Relaxed point defects in Bi4As2S3 (P-3m1)

Each is one defect in a periodic cell, named by the atoms that it adds and removes. Nearby atoms may have rearranged, and its site needn't be the most stable one. Unless it was free, the lattice is the bulk crystal's, which may come from another functional.

One interstitial O atom (As14Bi28OS21, charge -2), relaxed in r2SCAN+rVV10:
64
Lattice="8.218 7.117 0 -2.0545 10.6755 0 0 0 16.2386" pbc="T T T"
Bi 0.013 9.478 1.747
Bi 2.05 13.067 1.737
Bi -0.024 2.349 1.751
Bi 2.029 5.937 1.858
Bi 6.138 5.907 1.856
Bi 4.128 9.488 1.856
Bi 6.148 13.043 1.873
As 0.028 11.85 3.255
As 0.001 4.647 3.389
As 4.106 4.72 3.425
As 2.072 8.309 3.421
As 6.198 8.285 3.42
As 4.045 11.895 3.384
As 6.248 15.457 3.378
Bi 0.079 6.974 5.401
Bi 6.023 10.685 5.418
Bi 4.222 14.379 5.394
Bi 4.11 7.112 5.471
Bi 2.069 3.305 5.646
Bi -1.805 10.817 5.649
Bi 1.835 10.832 5.633
O 0.018 11.874 6.355
S 2.093 5.91 6.82
S 6.204 5.954 6.802
S 0.029 9.15 6.838
S 4.076 9.458 6.814
S 6.194 13.054 6.759
S 2.375 13.258 6.846
S -0.301 2.561 6.889
S 4.09 11.844 9.446
S 6.127 15.424 9.443
S -0.025 4.767 9.452
S 4.066 4.764 9.465
S 2.047 8.309 9.46
S 6.127 8.277 9.455
S -0.038 11.862 9.464
Bi 2.033 3.561 10.835
Bi -0.014 7.128 10.812
Bi 4.095 7.116 10.837
Bi 8.203 7.114 10.839
Bi 2.035 10.669 10.836
Bi 6.147 10.667 10.807
Bi 4.092 14.231 10.809
As -0.023 2.371 12.776
As 2.031 5.939 12.785
As 6.151 5.927 12.784
As -0.008 9.495 12.781
As 4.099 9.501 12.785
As 2.046 13.06 12.771
As 6.155 13.051 12.753
Bi 0.001 4.748 14.409
Bi 4.116 4.757 14.411
Bi 2.068 8.305 14.42
Bi 6.167 8.302 14.419
Bi 0.011 11.871 14.395
Bi 4.127 11.874 14.401
Bi 6.173 15.409 14.416
S -2.041 10.64 16.146
S 2.074 10.696 16.147
S 2.028 3.562 16.153
S 0.007 7.097 16.159
S 4.104 7.109 16.188
S 6.148 10.667 16.16
S 4.125 14.26 16.155

One interstitial O atom (As32Bi64OS48), loosely relaxed in r2SCAN+rVV10:
145
Lattice="0 0 16.2386 16.436 0 0 8.218 14.234 0" pbc="T T T"
S 4.107 0.013 0.013
S 8.222 0.01 0.03
S 12.328 0.009 0.032
S 16.43 0.014 0.004
S 10.276 3.57 0.026
S 18.49 3.568 0.014
S 4.118 7.126 0.028
S 8.227 7.131 0.019
S 12.316 7.12 0.014
S 16.429 7.124 0.028
S 6.17 10.68 0.031
S 14.377 10.678 0.029
S 18.492 10.682 0.035
Bi 10.27 12.895 1.743
Bi 4.265 2.469 1.752
Bi 16.293 2.455 1.751
Bi 10.274 5.937 1.84
Bi 18.493 5.93 1.848
Bi 16.434 9.502 1.845
Bi 20.549 9.505 1.845
Bi 14.366 13.068 1.849
Bi 18.492 13.065 1.846
Bi 8.231 2.377 1.867
Bi 12.318 2.376 1.868
Bi 6.169 5.96 1.865
Bi 14.381 5.952 1.863
Bi 8.21 9.495 1.87
Bi 12.334 9.494 1.863
Bi 22.615 13.069 1.855
As 2.061 1.189 2.905
As 16.427 11.865 3.45
As 6.148 1.188 3.467
As 10.275 1.179 3.468
As 14.404 1.186 3.478
As 4.107 4.739 3.465
As 8.224 4.745 3.462
As 12.324 4.744 3.462
As 16.445 4.728 3.464
As 6.159 8.308 3.47
As 10.274 8.293 3.461
As 14.386 8.306 3.466
As 18.493 8.295 3.452
As 8.233 11.884 3.475
As 12.314 11.877 3.463
As 20.555 11.867 3.454
O 2.032 1.163 4.715
Bi 12.319 7.122 5.45
Bi 18.482 10.68 5.432
Bi 8.212 -0.001 5.463
Bi 12.324 0 5.469
Bi 6.164 3.567 5.46
Bi 10.265 3.568 5.452
Bi 14.367 3.571 5.463
Bi 8.211 7.124 5.45
Bi 16.432 7.123 5.454
Bi 20.531 7.124 5.459
Bi 10.264 10.664 5.455
Bi 14.378 10.681 5.453
Bi 22.584 10.685 5.461
Bi 0.023 0.006 5.575
Bi 4.069 0.002 5.56
Bi 2.042 3.525 5.55
S 8.219 2.363 6.819
S 12.323 2.366 6.823
S 6.157 5.933 6.817
S 10.27 5.927 6.821
S 14.384 5.936 6.82
S 18.487 5.928 6.846
S 8.209 9.486 6.819
S 12.332 9.484 6.817
S 16.437 9.492 6.814
S 20.535 9.493 6.818
S 14.391 13.041 6.846
S 18.486 13.04 6.814
S 4.156 2.396 6.89
S 16.383 2.408 6.906
S 10.273 12.969 6.912
S 22.572 13.033 6.862
S 8.208 4.754 9.448
S 2.057 1.198 9.474
S 6.174 1.192 9.483
S 10.276 1.184 9.462
S 14.38 1.191 9.476
S 4.107 4.769 9.485
S 12.343 4.757 9.45
S 16.445 4.77 9.479
S 6.152 8.324 9.463
S 10.277 8.33 9.452
S 14.399 8.324 9.467
S 18.494 8.329 9.475
S 8.207 11.874 9.481
S 12.346 11.875 9.483
S 16.451 11.872 9.484
S 20.535 11.868 9.481
Bi 0.005 -0.001 10.84
Bi 8.242 0.001 10.839
Bi 12.323 0.003 10.836
Bi 2.061 3.56 10.842
Bi 6.176 3.561 10.833
Bi 10.281 3.572 10.817
Bi 14.386 3.562 10.832
Bi 4.119 7.13 10.838
Bi 8.233 7.113 10.817
Bi 12.331 7.116 10.822
Bi 16.442 7.13 10.837
Bi 6.162 10.666 10.84
Bi 10.28 10.673 10.833
Bi 14.398 10.668 10.842
Bi 12.338 14.232 10.841
Bi 18.499 10.676 10.853
As 4.112 2.389 12.827
As 8.227 2.39 12.819
As 12.315 2.387 12.811
As 16.432 2.39 12.827
As 10.272 5.947 12.75
As 18.49 5.948 12.833
As 6.167 5.954 12.816
As 14.38 5.954 12.813
As 8.216 9.498 12.812
As 12.332 9.5 12.815
As 16.438 9.502 12.844
As 20.542 9.503 12.844
As 10.273 13.063 12.827
As 14.386 13.062 12.832
As 18.491 13.06 12.844
As 22.592 13.059 12.826
Bi 2.055 1.188 14.435
Bi 6.175 1.188 14.424
Bi 10.273 1.192 14.436
Bi 14.368 1.186 14.418
Bi 4.116 4.753 14.421
Bi 8.242 4.76 14.412
Bi 12.309 4.758 14.413
Bi 16.428 4.752 14.423
Bi 6.168 8.3 14.436
Bi 10.274 8.282 14.425
Bi 14.378 8.299 14.436
Bi 18.492 8.3 14.446
Bi 8.21 11.849 14.413
Bi 12.332 11.851 14.419
Bi 16.437 11.859 14.444
Bi 20.545 11.859 14.444
S 6.272 3.636 16.197
S 14.273 3.627 16.195
S 10.274 10.552 16.195

One interstitial B atom (As14BBi28S21, charge +3), loosely relaxed in r2SCAN+rVV10:
64
Lattice="8.218 7.117 0 -2.0545 10.6755 0 0 0 16.2386" pbc="T T T"
S -0.008 0.048 0.028
S 2.096 3.562 0.031
S -0.003 7.106 0.043
S 4.108 7.079 0.043
S 6.136 10.671 0.029
S 4.131 14.205 0.046
S 2.028 10.612 0.078
Bi 6.152 13.057 1.748
Bi -0.039 2.291 1.786
Bi 2.046 5.948 1.778
Bi 6.133 5.936 1.784
Bi 0.089 9.528 1.768
Bi 4.1 9.467 1.783
Bi 1.988 13.115 1.764
As 4.133 4.74 3.419
As 2.057 8.289 3.443
As 6.177 8.289 3.434
As 0.006 11.862 3.39
As 0.014 4.757 3.491
As 4.132 11.849 3.46
As 6.16 15.376 3.49
Bi 2.115 3.607 5.32
Bi 0.046 6.907 5.328
Bi 8.206 7.144 5.325
Bi 2.054 10.646 5.317
Bi 5.97 10.756 5.296
Bi 4.287 14.385 5.318
Bi 4.12 7.131 5.448
S 6.179 13.026 6.739
S 2.103 5.873 6.787
S 6.228 5.971 6.776
S 4.078 9.507 6.768
S 0.478 2.136 6.99
S 0.004 10.002 7.019
S 1.627 12.765 7.021
B 0.016 11.868 7.583
S -0.023 4.786 9.416
S 4.088 4.769 9.414
S 2.051 8.289 9.413
S 6.116 8.286 9.408
S 4.114 11.843 9.416
S 6.111 15.394 9.41
S -0.024 11.866 9.509
Bi 2.05 3.719 10.808
Bi 8.053 7.038 10.814
Bi 4.094 7.125 10.797
Bi -0.027 7.163 10.76
Bi 2.166 10.612 10.823
Bi 6.18 10.677 10.76
Bi 4.069 14.203 10.783
As -0.012 2.362 12.8
As 2.031 5.929 12.818
As 6.155 5.923 12.807
As -0.007 9.493 12.793
As 4.109 9.5 12.802
As 2.037 13.051 12.784
As 6.149 13.052 12.8
Bi -0.013 4.74 14.399
Bi 4.091 4.738 14.409
Bi 2.061 8.343 14.396
Bi 6.195 8.305 14.413
Bi 0.001 11.868 14.353
Bi 4.122 11.894 14.384
Bi 6.19 15.418 14.389

One interstitial B atom (As14BBi28S21, charge +1), loosely relaxed in r2SCAN+rVV10:
64
Lattice="8.218 7.117 0 -2.0545 10.6755 0 0 0 16.2386" pbc="T T T"
S 2.146 10.584 0.043
S 6.18 10.776 0.037
S 3.954 14.13 0.06
Bi 0.017 2.404 1.744
Bi 6.126 5.93 1.746
Bi 0.034 9.454 1.736
Bi 4.106 9.499 1.71
Bi 2.065 13.041 1.713
Bi 6.161 13.056 1.712
Bi 2.05 5.932 1.76
As 0.006 4.746 3.319
As 4.111 4.724 3.333
As 2.093 8.288 3.328
As 4.133 11.852 3.322
As 6.454 8.124 3.549
As -0.271 11.661 3.558
As 6.179 15.714 3.58
B -2.026 10.655 4.172
Bi 2.069 3.574 5.331
Bi 0.035 7.129 5.331
Bi 2.098 10.668 5.332
Bi 6.199 10.725 5.35
Bi 4.103 14.238 5.326
Bi 4.139 7.11 5.356
Bi -2.031 10.671 6.632
S 2.083 5.909 6.698
S 4.17 9.485 6.706
S 2.05 13.019 6.705
S 6.174 13.074 6.703
S 0.026 2.727 6.826
S 5.89 5.732 6.845
S 0.341 9.305 6.819
S 4.026 4.727 9.422
S -0.037 4.804 9.428
S 2.073 8.276 9.419
S 6.152 8.318 9.403
S -0.031 11.849 9.406
S 4.077 11.876 9.374
S 6.113 15.435 9.407
Bi 2.065 10.687 10.733
Bi 6.145 10.729 10.75
Bi 4.047 14.251 10.746
Bi 2.007 3.577 10.767
Bi 4.099 7.123 10.767
Bi 8.186 7.137 10.768
Bi -0.013 7.166 10.764
As 2.04 5.932 12.741
As -0.02 2.381 12.782
As 6.154 5.94 12.786
As -0.016 9.494 12.797
As 4.095 9.485 12.764
As 2.041 13.041 12.757
As 6.145 13.058 12.752
Bi 4.119 11.875 14.331
Bi 0.01 4.778 14.358
Bi 4.092 4.76 14.353
Bi 2.071 8.303 14.356
Bi 6.178 8.3 14.391
Bi -0.022 11.893 14.372
Bi 6.187 15.46 14.364
S 2.046 3.529 16.183
S -0.013 7.13 16.196
S 4.17 7.094 16.195
S 8.206 7.105 16.157

One interstitial B atom (As14BBi28S21, charge +2, atomic moments summing to 0.7 μB), relaxed in r2SCAN+rVV10:
64
Lattice="8.218 7.117 0 -2.0545 10.6755 0 0 0 16.2386" pbc="T T T"
S 2.165 10.564 0.065
S 6.186 10.81 0.064
S 3.954 14.132 0.067
Bi 0.033 2.421 1.74
Bi 6.109 5.924 1.74
Bi 0.036 9.443 1.725
Bi 4.07 9.503 1.705
Bi 6.173 13.004 1.706
Bi 2.089 13.075 1.708
Bi 2.05 5.934 1.772
As 4.12 11.851 3.343
As 4.108 4.728 3.352
As 0.01 4.757 3.352
As 2.098 8.291 3.358
As 6.456 8.125 3.54
As -0.258 11.673 3.562
As 6.174 15.717 3.57
B -2.027 10.653 3.988
Bi 2.073 3.58 5.357
Bi 0.035 7.13 5.353
Bi 4.144 7.106 5.386
Bi 2.111 10.65 5.363
Bi 6.204 10.74 5.376
Bi 4.078 14.222 5.357
Bi -2.033 10.675 6.485
S 2.083 5.924 6.721
S 4.168 9.484 6.734
S 2.057 13.021 6.73
S 6.175 13.077 6.726
S 0.04 2.702 6.867
S 5.922 5.745 6.887
S 0.29 9.327 6.864
S 4.024 4.723 9.408
S -0.043 4.807 9.421
S 2.073 8.286 9.409
S 6.168 8.311 9.391
S -0.041 11.831 9.393
S 4.073 11.872 9.366
S 6.121 15.445 9.395
Bi 1.999 3.568 10.745
Bi 4.107 7.118 10.743
Bi 2.058 10.682 10.724
Bi 6.145 10.721 10.737
Bi 4.049 14.237 10.724
Bi 8.188 7.13 10.774
Bi -0.015 7.175 10.751
As 2.043 5.927 12.727
As -0.021 2.382 12.785
As 6.149 5.94 12.791
As -0.015 9.493 12.801
As 4.097 9.48 12.756
As 2.036 13.046 12.751
As 6.149 13.066 12.752
Bi 0.013 4.776 14.344
Bi 4.086 4.757 14.346
Bi 2.076 8.294 14.344
Bi 4.117 11.875 14.301
Bi 6.173 8.285 14.374
Bi -0.028 11.899 14.362
Bi 6.19 15.46 14.365
S 2.036 3.53 16.204
S -0.014 7.132 16.217
S 4.159 7.093 16.209
S 8.213 7.118 16.192

One interstitial C atom (As14Bi28CS21, charge +2), relaxed in r2SCAN+rVV10:
64
Lattice="8.218 7.117 0 -2.0545 10.6755 0 0 0 16.2386" pbc="T T T"
S 2.178 10.593 0.04
S 6.175 10.818 0.04
S 3.947 14.107 0.058
Bi 2.049 5.931 1.745
Bi 3.973 9.524 1.658
Bi 6.197 12.904 1.659
Bi 2.137 13.129 1.67
Bi 0.051 2.359 1.774
Bi 6.163 5.96 1.766
Bi -0.032 9.449 1.767
As 0.018 4.731 3.329
As 4.13 4.751 3.329
As 2.06 8.296 3.326
As 4.123 11.85 3.313
As 6.589 8.066 3.661
As -0.395 11.587 3.681
As 6.172 15.886 3.708
C -2.039 10.666 4.383
Bi 2.09 3.571 5.339
Bi 4.078 14.23 5.33
Bi 0.011 7.111 5.362
Bi 4.115 7.13 5.368
Bi 2.104 10.649 5.351
Bi 6.199 10.732 5.356
S 2.083 5.91 6.707
S 4.174 9.49 6.726
S 2.049 13.017 6.718
S 6.162 13.081 6.717
S 0.038 2.731 6.819
S 5.884 5.746 6.831
S 0.324 9.31 6.829
Bi -2.039 10.68 6.755
S 4.073 11.876 9.331
S 4.02 4.718 9.39
S -0.044 4.816 9.399
S 2.084 8.28 9.392
S 6.191 8.303 9.387
S -0.033 11.835 9.39
S 6.117 15.448 9.394
Bi 1.994 3.575 10.736
Bi 4.102 7.113 10.731
Bi -0.013 7.174 10.744
Bi 2.071 10.675 10.698
Bi 6.149 10.74 10.713
Bi 4.034 14.228 10.71
Bi 8.19 7.127 10.806
As 2.052 5.929 12.722
As 4.099 9.474 12.731
As 2.038 13.051 12.732
As 6.157 13.061 12.726
As -0.026 2.388 12.764
As 6.155 5.935 12.771
As 0.001 9.495 12.79
Bi 4.076 4.748 14.349
Bi 0.014 4.797 14.337
Bi 2.091 8.291 14.335
Bi 6.169 8.271 14.338
Bi -0.035 11.912 14.337
Bi 4.115 11.868 14.287
Bi 6.21 15.46 14.33
S 2.07 3.542 16.16
S -0.016 7.096 16.176
S 4.155 7.114 16.194
S -2.04 10.671 16.153

One interstitial C atom (As14Bi28CS21, charge +4), loosely relaxed in r2SCAN+rVV10:
64
Lattice="8.218 7.117 0 -2.0545 10.6755 0 0 0 16.2386" pbc="T T T"
S -0.067 7.088 0.006
Bi -0.015 2.343 1.801
Bi 2.052 5.972 1.826
Bi 4.025 9.529 1.795
Bi 2.012 13.095 1.842
Bi 6.188 13.097 1.785
Bi 6.14 5.893 1.851
Bi -0.006 9.509 1.876
As 0.011 4.77 3.422
As 4.11 4.761 3.436
As 2.054 8.326 3.43
As 6.127 8.309 3.396
As -0.009 11.866 3.43
As 4.081 11.879 3.434
As 6.165 15.425 3.421
Bi 8.05 7.264 5.298
Bi -0.017 6.887 5.402
Bi 6.161 10.694 5.426
Bi 2.264 10.847 5.376
Bi 4.151 14.329 5.433
Bi 2.094 3.526 5.468
Bi 4.054 7.167 5.47
S -0.012 2.389 6.79
S 2.053 5.887 6.813
S 6.156 6.001 6.781
S -0.074 9.508 6.831
S 4.143 9.549 6.817
S 6.171 13.018 6.809
S 2.12 13.102 6.819
C -0.673 9.837 8.391
S -0.234 11.318 9.096
S 6.488 15.835 9.112
S -0.034 4.835 9.444
S 2.077 8.249 9.449
S 4.018 4.763 9.464
S 6.125 8.334 9.463
S 4.011 11.831 9.461
Bi 4.151 7.109 10.84
Bi 6.141 10.737 10.76
Bi 1.966 3.762 10.921
Bi 0.101 7.118 10.915
Bi 2.121 10.506 10.897
Bi 3.849 14.119 10.897
Bi 8.027 7.207 11.062
As 1.991 5.897 12.742
As 2.046 13.084 12.75
As -0.068 2.408 12.816
As 6.105 5.92 12.836
As -0.053 9.529 12.802
As 4.056 9.519 12.797
As 6.137 13.074 12.786
Bi -0.12 11.862 14.45
Bi 4.139 11.91 14.415
Bi 6.158 15.394 14.382
Bi 4.091 4.713 14.507
Bi -0.078 4.773 14.493
Bi 6.14 8.289 14.473
Bi 2.048 8.431 14.494
S 0.022 0.104 16.178
S 2.042 3.579 16.186
S 4.049 7.162 16.16
S 2.027 10.635 16.196
S 6.141 10.691 16.2
S 4.065 14.243 16.201

One interstitial C atom (As14Bi28CS21), loosely relaxed in r2SCAN+rVV10:
64
Lattice="8.218 7.117 0 -2.0545 10.6755 0 0 0 16.2386" pbc="T T T"
S 1.921 10.55 0.009
Bi 6.153 5.996 1.746
Bi 0.016 2.38 1.798
Bi 2.036 5.946 1.78
Bi 0.001 9.475 1.752
Bi 4.11 9.554 1.794
Bi 6.085 13.109 1.809
Bi 2.086 13.017 1.854
As -0.042 4.719 3.399
As 4.153 4.699 3.402
As 2.045 8.284 3.397
As 6.159 8.305 3.372
As 0.013 11.791 3.375
As 4.206 11.813 3.513
As 6.05 15.384 3.526
Bi 2.085 3.752 5.188
Bi 0.021 7.171 5.341
Bi 0.023 0.113 5.405
Bi 4.178 7.187 5.39
Bi 2.037 10.634 5.378
Bi 6.173 10.691 5.48
Bi 4.185 14.32 5.464
S 2.092 5.931 6.706
S 0.005 9.473 6.734
S 6.217 5.975 6.775
S 4.109 9.473 6.772
S 6.219 13.059 6.756
S 0.627 2.254 7.126
S 1.579 12.842 7.064
C 2.151 1.959 7.875
S -0.018 4.744 9.44
S 4.092 4.727 9.435
S 2.029 8.264 9.419
S 6.085 8.261 9.415
S 4.078 11.803 9.418
S 6.111 15.352 9.413
S 0.047 11.952 9.454
Bi 4.101 7.097 10.803
Bi 8.055 7.06 10.839
Bi -0.03 7.156 10.776
Bi 6.178 10.678 10.796
Bi 4.086 14.216 10.786
Bi 2.028 3.691 10.888
Bi 2.192 10.579 10.856
As -0.028 2.307 12.743
As 6.163 5.895 12.749
As -0.031 9.479 12.748
As 2.017 5.911 12.814
As 4.092 9.465 12.798
As 2.039 13.026 12.786
As 6.135 12.984 12.796
Bi 0.005 4.723 14.422
Bi 4.074 4.726 14.448
Bi 2.032 8.311 14.429
Bi 6.195 8.306 14.42
Bi 0.016 11.865 14.358
Bi 4.113 11.877 14.397
Bi 6.192 15.414 14.368
S 2.1 3.512 16.195
S 0.014 7.01 16.172
S 4.078 7.102 16.201
S 6.155 10.594 16.197
S 4.088 14.239 16.205
S 6.098 17.713 16.216

One interstitial C atom (As14Bi28CS21, charge +1, atomic moments summing to 0.6 μB), loosely relaxed in r2SCAN+rVV10:
64
Lattice="8.218 7.117 0 -2.0545 10.6755 0 0 0 16.2386" pbc="T T T"
S 2.066 3.628 0.011
S 0.022 7.082 0.008
S 4.191 7.144 0
S 1.965 10.698 0.013
S 6.122 10.729 0.006
S 6.165 17.141 0.2
Bi -0.013 2.405 1.7
Bi 2.042 5.917 1.819
Bi 4.117 9.462 1.828
Bi 2.052 12.998 1.805
Bi 6.165 13.041 1.819
Bi 6.027 5.832 1.998
Bi 0.108 9.406 2.021
As 0.027 4.774 3.432
As 6.193 8.281 3.4
As -0.02 11.858 3.406
As 4.125 11.852 3.428
As 4.037 4.667 3.524
As 2.157 8.247 3.537
As 6.17 15.389 3.501
Bi 6.151 10.624 5.435
Bi 2.074 10.667 5.441
Bi 2.034 3.511 5.522
Bi 0.017 7.048 5.472
Bi 4.172 7.057 5.49
Bi -2.007 10.63 5.453
Bi 4.132 14.171 5.464
S -0.035 2.347 6.836
S 2.096 5.903 6.836
S 6.237 5.873 6.828
S 0.039 9.496 6.807
S 4.129 9.483 6.815
S 2.062 13.028 6.839
S 6.187 12.984 6.813
S -0.019 4.807 9.405
S 4.093 4.758 9.413
S 6.116 8.243 9.4
S 2.031 8.317 9.449
S -0.045 11.902 9.423
S 4.046 11.877 9.412
S 6.177 15.435 9.434
Bi 6.138 10.682 10.694
Bi 4.103 14.259 10.748
Bi 2.04 3.596 10.77
Bi 0.009 7.131 10.806
Bi 4.095 7.125 10.807
Bi 8.21 7.147 10.78
Bi 2.031 10.693 10.832
As -0.014 2.442 12.727
As 4.062 9.528 12.749
As 6.11 12.926 12.732
As 2.046 5.957 12.815
As 6.174 5.968 12.835
As -0.025 9.536 12.826
As 2.046 13.121 12.792
Bi 6.17 15.274 14.25
Bi 0.022 4.795 14.416
Bi 2.076 8.329 14.421
Bi 6.238 8.411 14.375
Bi 4.058 11.869 14.429
Bi -0.05 11.967 14.373
Bi 4.149 4.798 14.454
C -0.011 0.889 15.877
S 4.087 14.202 16.223

One interstitial C atom (As14Bi28CS21, charge +3, atomic moments summing to 0.6 μB), loosely relaxed in r2SCAN+rVV10:
64
Lattice="8.218 7.117 0 -2.0545 10.6755 0 0 0 16.2386" pbc="T T T"
S -0.044 7.084 0.01
Bi -0.032 2.336 1.802
Bi 6.117 5.899 1.828
Bi 2.047 5.963 1.825
Bi 4.036 9.51 1.806
Bi 2.006 13.087 1.824
Bi 6.171 13.083 1.786
Bi -0.013 9.497 1.878
As 4.117 4.749 3.437
As 0.016 4.767 3.433
As 2.06 8.312 3.44
As 6.13 8.303 3.389
As -0.011 11.866 3.425
As 4.088 11.87 3.437
As 6.174 15.412 3.434
Bi 8.081 7.224 5.312
Bi -0.037 6.911 5.39
Bi 6.153 10.68 5.417
Bi 2.234 10.82 5.393
Bi 4.133 14.32 5.43
Bi 2.06 3.52 5.466
Bi 4.049 7.139 5.47
S -0.012 2.376 6.793
S 2.055 5.878 6.811
S 6.161 5.984 6.787
S 4.143 9.528 6.818
S -0.099 9.566 6.797
S 6.17 13.009 6.805
S 2.115 13.095 6.813
C -0.635 9.873 8.396
S -1.677 8.736 9.125
S -0.141 11.341 9.144
S 2.06 8.252 9.424
S -0.053 4.826 9.451
S 4.012 4.768 9.473
S 6.132 8.338 9.475
S 4.019 11.841 9.453
Bi 4.122 7.137 10.842
Bi 0.012 7.159 10.839
Bi 2.052 10.548 10.823
Bi 6.115 10.737 10.788
Bi 1.95 3.769 10.927
Bi 3.853 14.144 10.89
Bi 8.041 7.223 11.053
As 2.055 13.073 12.728
As -0.056 2.408 12.827
As 1.997 5.919 12.753
As 6.13 5.925 12.818
As -0.024 9.518 12.827
As 4.061 9.506 12.81
As 6.145 13.075 12.799
Bi 4.124 11.909 14.417
Bi 6.153 15.408 14.397
Bi 4.063 4.727 14.469
Bi -0.069 4.792 14.493
Bi 6.105 8.317 14.456
Bi 2.046 8.434 14.483
Bi -0.112 11.854 14.469
S 0.054 0.091 16.194
S 2.073 3.571 16.2
S 4.106 7.102 16.214
S 2.031 10.649 16.198
S 6.14 10.701 16.201
S 4.084 14.23 16.207

One interstitial Cl atom (As14Bi28ClS21, charge -1), relaxed in r2SCAN+rVV10:
64
Lattice="8.218 7.117 0 -2.0545 10.6755 0 0 0 16.2386" pbc="T T T"
S 8.214 7.115 0.002
S 2.045 10.675 0.017
S 6.181 10.674 0.022
S 4.075 14.24 0.022
Bi 2.051 5.932 1.744
Bi -0.009 2.355 1.814
Bi 6.168 5.945 1.804
Bi -0.033 9.493 1.824
Bi 4.119 9.481 1.783
Bi 2.022 13.038 1.787
Bi 6.162 13.081 1.771
As 0.023 4.738 3.347
As 4.117 4.764 3.347
As 2.052 8.294 3.348
As 4.132 11.862 3.324
As 6.192 8.295 3.437
As -0.006 11.839 3.443
As 6.161 15.43 3.436
Bi 2.086 3.615 5.334
Bi 0.039 7.097 5.345
Bi 4.061 7.118 5.349
Bi 2.158 10.656 5.32
Bi 6.168 10.783 5.333
Bi 4.046 14.204 5.347
Bi 0.008 0.03 5.454
S 0.015 2.602 6.623
S 5.966 5.828 6.628
S 0.244 9.39 6.61
S 4.178 9.495 6.733
S 2.052 13.016 6.738
S 6.165 13.096 6.746
S 2.069 5.928 6.764
Cl -2.038 10.66 8.12
S -0.002 4.702 9.495
S 4.112 4.78 9.504
S 1.983 8.301 9.508
S 4.091 11.866 9.477
S 5.93 8.403 9.62
S 0.193 11.98 9.616
S 6.141 15.188 9.626
Bi 6.148 17.777 10.79
Bi 2.12 3.599 10.898
Bi -0.007 7.014 10.909
Bi 4.007 7.143 10.916
Bi 2.098 10.681 10.892
Bi 6.125 10.702 10.892
Bi 4.078 14.179 10.911
As -0.001 2.366 12.805
As 6.168 5.956 12.798
As -0.03 9.499 12.806
As 2.032 5.937 12.918
As 4.11 9.503 12.89
As 2.042 13.031 12.897
As 6.14 13.056 12.894
Bi 6.193 8.304 14.418
Bi -0.009 11.849 14.437
Bi 6.171 15.441 14.427
Bi 0 4.719 14.472
Bi 4.14 4.762 14.456
Bi 2.044 8.317 14.457
Bi 4.113 11.865 14.497
S 2.087 3.556 16.218
S -0.019 7.119 16.218
S 4.118 7.12 16.227

One interstitial Cl atom (As14Bi28ClS21, charge +1), relaxed in r2SCAN+rVV10:
64
Lattice="8.218 7.117 0 -2.0545 10.6755 0 0 0 16.2386" pbc="T T T"
S 4.089 14.247 0.023
S 1.968 3.542 0.111
S 4.179 7.091 0.074
S 0.039 7.16 0.095
Cl -2.044 10.648 0.141
S 2.082 10.674 0.108
S 6.116 10.762 0.09
Bi 2.075 5.916 1.914
Bi 4.12 9.497 1.884
Bi 2.059 13.015 1.874
Bi 6.174 13.091 1.931
Bi 0.014 2.451 2.005
Bi 6.117 5.909 2.011
Bi 0.093 9.465 1.992
As 4.117 4.71 3.526
As 0.023 4.766 3.546
As 2.09 8.285 3.544
As 6.172 8.31 3.549
As 0.031 11.886 3.547
As 4.145 11.859 3.51
As 6.202 15.432 3.543
Bi 4.177 7.089 5.527
Bi -2.014 10.707 5.511
Bi 2.125 10.688 5.515
Bi 4.187 14.228 5.5
Bi 2.102 3.562 5.589
Bi 0.045 7.184 5.572
Bi 6.187 10.679 5.552
S 0.049 2.382 6.908
S 6.219 5.918 6.877
S 2.07 5.969 6.892
S 4.155 9.43 6.864
S 0.044 9.553 6.871
S 2.153 13.049 6.878
S 6.19 13.052 6.91
S 3.987 4.788 9.307
S 1.826 8.403 9.423
S 4.153 11.515 9.371
S 0.196 12.02 9.371
S 6.244 15.538 9.415
S -0.021 4.789 9.471
S 6.3 8.278 9.467
Bi 4.155 14.216 10.401
Bi 4.122 7.205 10.68
Bi -1.806 10.808 10.702
Bi 2.085 3.677 10.817
Bi 6.214 10.638 10.825
Bi 2.094 10.701 10.8
Bi 0.015 7.173 10.863
As 5.382 5.344 12.359
As 2.026 5.966 12.846
As 4.169 9.464 12.839
As 6.059 13.115 12.789
As 0.051 2.463 12.864
As 0.125 9.463 12.892
As 1.994 13.06 12.85
S 7.103 6.528 13.054
Bi 0.007 4.817 14.368
Bi 0.072 11.887 14.39
Bi 4.095 11.942 14.447
Bi 2.155 8.325 14.47
Bi 6.399 15.292 14.537
Bi 6.183 8.597 14.595
Bi 3.993 4.691 14.652
